Relaxed crystal structures

KRhSn3 (Pm-3m), relaxed in r2SCAN:
{"group": "Pm-3m", "cell": {"a": 5.213}, "sites": [["K", "1a", 0, 0, 0], ["Rh", "1b", 0.5, 0.5, 0.5], ["Sn", "3c", 0, 0.5, 0.5]]}

Li4Rh8Sn3 (Pm-3m), relaxed in r2SCAN:
{"group": "Pm-3m", "cell": {"a": 6.049}, "sites": [["Li", "1b", 0.5, 0.5, 0.5], ["Li", "3c", 0, 0.5, 0.5], ["Sn", "3d", 0.5, 0, 0], ["Rh", "8g", 0.2543, 0.2543, 0.2543]]}

Na4Rh8Sn3 (Pm-3m), no spin, relaxed in r2SCAN:
{"group": "Pm-3m", "cell": {"a": 6.377}, "sites": [["Na", "1b", 0.5, 0.5, 0.5], ["Na", "3c", 0, 0.5, 0.5], ["Sn", "3d", 0.5, 0, 0], ["Rh", "8g", 0.2203, 0.2203, 0.2203]]}

Ca3Pd8Sn3 (Pm-3m), relaxed in r2SCAN:
{"group": "Pm-3m", "cell": {"a": 6.672}, "sites": [["Ca", "3c", 0, 0.5, 0.5], ["Sn", "3d", 0.5, 0, 0], ["Pd", "8g", 0.2077, 0.2077, 0.2077]]}

Na4Pd9Sn3 (Pm-3m), relaxed in r2SCAN:
{"group": "Pm-3m", "cell": {"a": 6.523}, "sites": [["Na", "1b", 0.5, 0.5, 0.5], ["Na", "3c", 0, 0.5, 0.5], ["Sn", "3d", 0.5, 0, 0], ["Pd", "1a", 0, 0, 0], ["Pd", "8g", 0.2373, 0.2373, 0.2373]]}

KNbSn3 (Pm-3m), relaxed in r2SCAN:
{"group": "Pm-3m", "cell": {"a": 5.422}, "sites": [["K", "1a", 0, 0, 0], ["Nb", "1b", 0.5, 0.5, 0.5], ["Sn", "3c", 0, 0.5, 0.5]]}

KMoSn3 (Pm-3m), relaxed in r2SCAN:
{"group": "Pm-3m", "cell": {"a": 5.301}, "sites": [["K", "1a", 0, 0, 0], ["Mo", "1b", 0.5, 0.5, 0.5], ["Sn", "3c", 0, 0.5, 0.5]]}

LiNi2Sn (Pm-3m), relaxed in r2SCAN:
{"group": "Pm-3m", "cell": {"a": 5.986}, "sites": [["Li", "1b", 0.5, 0.5, 0.5], ["Li", "3c", 0, 0.5, 0.5], ["Sn", "3d", 0.5, 0, 0], ["Sn", "1a", 0, 0, 0], ["Ni", "8g", 0.2534, 0.2534, 0.2534]]}
